Relaxed surfaces of N2Re7C (P3m1)

Miller indices refer to the conventional cell with roughly a = 2.8 Å, c = 16.9 Å. A slab's termination, or an adsorbate's site, needn't be the most stable one. Unless it was free, the lattice is the bulk crystal's, which may come from another functional.

A (11-20) slab with CN4Re beyond the crystal's formula (C8N18Re50), relaxed in r2SCAN:
76
Lattice="4.9133 0 0 0 16.907 0 0 0 27.2853" pbc="T T F"
N 1.338 0.016 7.505
Re 0.838 1.224 8.728
Re 0.639 15.431 8.706
Re 4.267 3.69 8.789
C 0.748 4.986 8.809
N 0.726 11.823 8.827
Re 4.364 13.222 8.834
N 4.07 16.868 8.834
Re 1.71 13.482 10.023
Re 3.295 1.42 10.096
Re 1.679 3.475 10.063
C 3.282 4.836 10.121
Re 1.688 6.212 10.085
Re 1.603 10.711 10.128
N 3.235 12.039 10.146
Re 3.266 15.5 10.114
N 1.704 0.097 10.176
Re 3.064 8.472 10.336
N 4.128 0.018 11.544
Re 4.114 3.506 11.528
C 0.859 4.966 11.523
Re 4.129 6.289 11.484
Re 0.807 8.468 11.486
Re 4.112 10.577 11.52
Re 4.084 13.393 11.528
Re 0.824 15.48 11.48
Re 0.839 1.407 11.551
N 0.811 11.921 11.564
Re 3.292 1.414 12.931
Re 1.664 3.502 12.929
C 3.293 4.937 12.923
Re 3.285 8.472 12.948
Re 1.638 13.424 12.904
Re 3.287 15.478 12.922
Re 1.646 6.277 12.963
Re 1.64 10.589 12.969
N 3.267 12.003 12.951
N 1.662 16.887 12.951
Re 4.103 6.277 14.323
Re 0.828 8.472 14.337
Re 4.097 10.589 14.317
N 0.81 12.003 14.334
N 4.119 16.887 14.334
Re 0.836 1.414 14.354
Re 4.121 3.502 14.356
C 0.837 4.937 14.363
Re 4.094 13.424 14.381
Re 0.831 15.478 14.363
N 1.672 0.018 15.741
Re 3.296 1.407 15.735
N 3.267 11.921 15.722
Re 1.657 3.506 15.757
C 3.316 4.966 15.762
Re 1.672 6.289 15.801
Re 3.264 8.468 15.799
Re 1.656 10.577 15.765
Re 1.627 13.393 15.757
Re 3.281 15.48 15.805
Re 0.607 8.472 16.95
N 4.161 0.097 17.109
N 0.778 12.039 17.139
Re 0.839 1.42 17.189
Re 4.136 3.475 17.222
C 0.826 4.836 17.165
Re 4.145 6.212 17.2
Re 4.06 10.711 17.158
Re 0.809 15.5 17.171
Re 4.167 13.482 17.262
Re 1.811 3.69 18.496
C 3.205 4.986 18.476
N 3.182 11.823 18.459
Re 1.907 13.222 18.451
N 1.613 16.868 18.451
Re 3.294 1.224 18.557
Re 3.096 15.431 18.579
N 3.794 0.016 19.781

A (11-20) slab with C2N4Re4 beyond the crystal's formula (C9N18Re53), relaxed in r2SCAN:
80
Lattice="4.9133 0 0 0 16.907 0 0 0 25.8669" pbc="T T F"
Re 1.869 3.633 7.388
C 3.196 5.009 7.386
N 1.659 16.821 7.429
Re 2.972 1.252 7.459
N 3.57 12.036 7.482
Re 0.698 1.411 8.634
N 4.102 0.049 8.689
Re 4.126 3.489 8.666
C 0.808 4.828 8.708
Re 4.144 6.217 8.661
Re 4.101 10.801 8.701
Re 4.23 13.488 8.675
Re 0.842 15.516 8.707
N 0.816 12.02 8.838
Re 0.576 8.451 8.931
Re 3.274 1.37 10.112
Re 1.627 3.485 10.1
C 3.297 4.943 10.103
Re 1.661 6.276 10.068
Re 3.235 8.453 10.07
Re 1.628 10.588 10.113
Re 1.651 13.425 10.089
Re 3.287 15.455 10.063
N 1.662 16.879 10.138
N 3.233 11.894 10.185
Re 0.812 1.394 11.502
Re 4.1 3.479 11.511
C 0.828 4.923 11.508
Re 4.093 6.255 11.53
Re 0.804 8.448 11.524
Re 4.083 10.573 11.549
N 0.79 11.952 11.55
Re 4.108 13.401 11.494
Re 0.832 15.475 11.526
N 4.103 16.894 11.52
N 1.638 0.003 12.933
Re 3.283 1.391 12.933
Re 1.641 3.468 12.933
C 3.278 4.902 12.933
Re 1.636 6.251 12.933
Re 3.256 8.446 12.933
Re 1.627 10.559 12.933
N 3.253 11.981 12.933
Re 1.638 13.414 12.933
Re 3.281 15.461 12.933
Re 4.093 6.255 14.337
Re 0.804 8.448 14.343
Re 4.083 10.573 14.318
N 0.79 11.952 14.317
Re 0.832 15.475 14.341
N 4.103 16.894 14.347
Re 0.812 1.394 14.365
Re 4.1 3.479 14.356
C 0.828 4.923 14.359
Re 4.108 13.401 14.373
N 3.233 11.894 15.682
N 1.662 16.879 15.729
Re 3.274 1.37 15.755
Re 1.627 3.485 15.767
C 3.297 4.943 15.764
Re 1.661 6.276 15.798
Re 3.235 8.453 15.797
Re 1.628 10.588 15.754
Re 1.651 13.425 15.777
Re 3.287 15.455 15.804
Re 0.576 8.451 16.936
N 0.816 12.02 17.029
N 4.102 0.049 17.178
Re 0.698 1.411 17.233
Re 4.126 3.489 17.201
C 0.808 4.828 17.159
Re 4.144 6.217 17.206
Re 4.101 10.801 17.166
Re 4.23 13.488 17.192
Re 0.842 15.516 17.16
Re 2.972 1.252 18.408
N 3.57 12.036 18.385
N 1.659 16.821 18.438
Re 1.869 3.633 18.479
C 3.196 5.009 18.481

A (11-20) slab with N8Re12 beyond the crystal's formula (C6N20Re54), relaxed in r2SCAN:
80
Lattice="4.9133 0 0 0 16.907 0 0 0 27.2853" pbc="T T F"
N 1.391 16.893 7.442
N 3.503 12 7.493
Re 0.831 1.18 8.641
Re 4.108 10.786 8.689
Re 4.163 13.467 8.684
Re 0.746 15.404 8.687
N 0.796 11.96 8.821
N 4.132 16.895 8.812
Re 4.3 3.497 8.943
Re 0.62 8.333 9.07
C 3.239 4.938 9.876
N 1.708 0.079 10.146
Re 3.31 1.425 10.107
Re 1.632 3.514 10.075
Re 3.262 8.532 10.102
Re 1.586 10.547 10.131
Re 1.628 13.394 10.082
Re 3.284 15.482 10.068
Re 1.736 6.285 10.166
N 3.2 11.889 10.154
Re 4.095 6.264 11.445
N 4.132 0.026 11.536
Re 0.838 1.4 11.532
Re 4.098 3.498 11.535
C 0.813 4.957 11.481
N 0.779 11.963 11.549
Re 4.095 13.405 11.495
Re 0.824 15.493 11.491
Re 0.788 8.478 11.596
Re 4.063 10.596 11.551
Re 3.292 1.417 12.933
Re 1.649 3.493 12.927
C 3.291 4.938 12.912
Re 1.641 6.27 12.948
Re 3.26 8.466 12.919
Re 1.612 10.589 12.947
N 3.247 12.008 12.947
Re 1.629 13.435 12.909
Re 3.286 15.476 12.908
N 1.66 16.891 12.945
Re 4.098 6.27 14.338
Re 4.068 10.589 14.339
N 0.79 12.008 14.338
N 4.117 16.891 14.34
Re 0.835 1.417 14.352
Re 4.105 3.493 14.358
C 0.834 4.938 14.374
Re 0.804 8.466 14.366
Re 4.085 13.435 14.376
Re 0.829 15.476 14.378
N 1.675 0.026 15.749
Re 3.245 8.478 15.689
Re 1.606 10.596 15.734
N 3.235 11.963 15.736
Re 3.295 1.4 15.753
Re 1.641 3.498 15.75
C 3.269 4.957 15.804
Re 1.638 6.264 15.84
Re 1.638 13.405 15.79
Re 3.28 15.493 15.795
N 4.165 0.079 17.139
Re 4.193 6.285 17.119
N 0.743 11.889 17.131
Re 0.853 1.425 17.179
Re 4.089 3.514 17.211
Re 0.805 8.532 17.183
Re 4.043 10.547 17.155
Re 4.084 13.394 17.203
Re 0.827 15.482 17.218
C 0.783 4.938 17.41
Re 3.076 8.333 18.215
Re 1.844 3.497 18.342
N 3.253 11.96 18.465
N 1.676 16.895 18.473
Re 3.288 1.18 18.644
Re 1.651 10.786 18.596
Re 1.706 13.467 18.602
Re 3.203 15.404 18.599
N 1.047 12 19.792
N 3.847 16.893 19.844

A (11-20) slab with N12Re32 beyond the crystal's formula (C3N18Re53), relaxed in r2SCAN:
74
Lattice="4.9133 0 0 0 16.907 0 0 0 25.8669" pbc="T T F"
N 1.631 0.088 7.421
N 3.285 11.932 7.427
Re 1.961 13.293 7.468
Re 2.961 15.637 7.452
Re 0.876 1.391 8.735
Re 4.065 10.665 8.738
N 0.808 12.062 8.69
Re 4.2 13.437 8.65
Re 0.728 15.513 8.653
N 4.094 16.828 8.698
Re 4.257 3.549 8.936
Re 0.54 8.384 8.913
Re 3.934 6.029 9.076
N 1.672 0.062 10.129
Re 3.312 1.396 10.07
Re 1.702 3.475 10.075
Re 1.574 6.352 10.066
Re 3.221 8.505 10.079
Re 1.604 10.558 10.067
N 3.225 11.895 10.135
Re 1.631 13.408 10.111
Re 3.286 15.49 10.11
N 4.124 0.011 11.523
Re 0.859 1.417 11.527
Re 4.155 3.485 11.493
C 0.863 4.941 11.475
Re 4.1 6.275 11.506
Re 0.787 8.457 11.547
Re 4.069 10.607 11.547
N 0.813 11.961 11.515
Re 4.109 13.426 11.487
Re 0.822 15.487 11.501
Re 3.318 1.411 12.933
Re 1.696 3.506 12.933
C 3.327 4.915 12.933
Re 1.677 6.262 12.933
Re 3.248 8.498 12.933
Re 1.618 10.587 12.933
N 3.265 12.031 12.933
Re 1.633 13.429 12.933
Re 3.294 15.479 12.933
N 1.67 16.894 12.933
N 4.124 0.011 14.344
Re 0.859 1.417 14.34
Re 0.787 8.457 14.32
Re 4.069 10.607 14.32
Re 4.155 3.485 14.373
C 0.863 4.941 14.392
Re 4.1 6.275 14.361
N 0.813 11.961 14.352
Re 4.109 13.426 14.38
Re 0.822 15.487 14.366
N 1.672 0.062 15.738
N 3.225 11.895 15.732
Re 3.312 1.396 15.797
Re 1.702 3.475 15.792
Re 1.574 6.352 15.801
Re 3.221 8.505 15.788
Re 1.604 10.558 15.8
Re 1.631 13.408 15.756
Re 3.286 15.49 15.757
Re 3.934 6.029 16.791
Re 4.257 3.549 16.931
Re 0.54 8.384 16.954
Re 0.876 1.391 17.132
Re 4.065 10.665 17.129
N 0.808 12.062 17.177
Re 4.2 13.437 17.217
Re 0.728 15.513 17.214
N 4.094 16.828 17.168
N 1.631 0.088 18.446
N 3.285 11.932 18.44
Re 1.961 13.293 18.399
Re 2.961 15.637 18.415
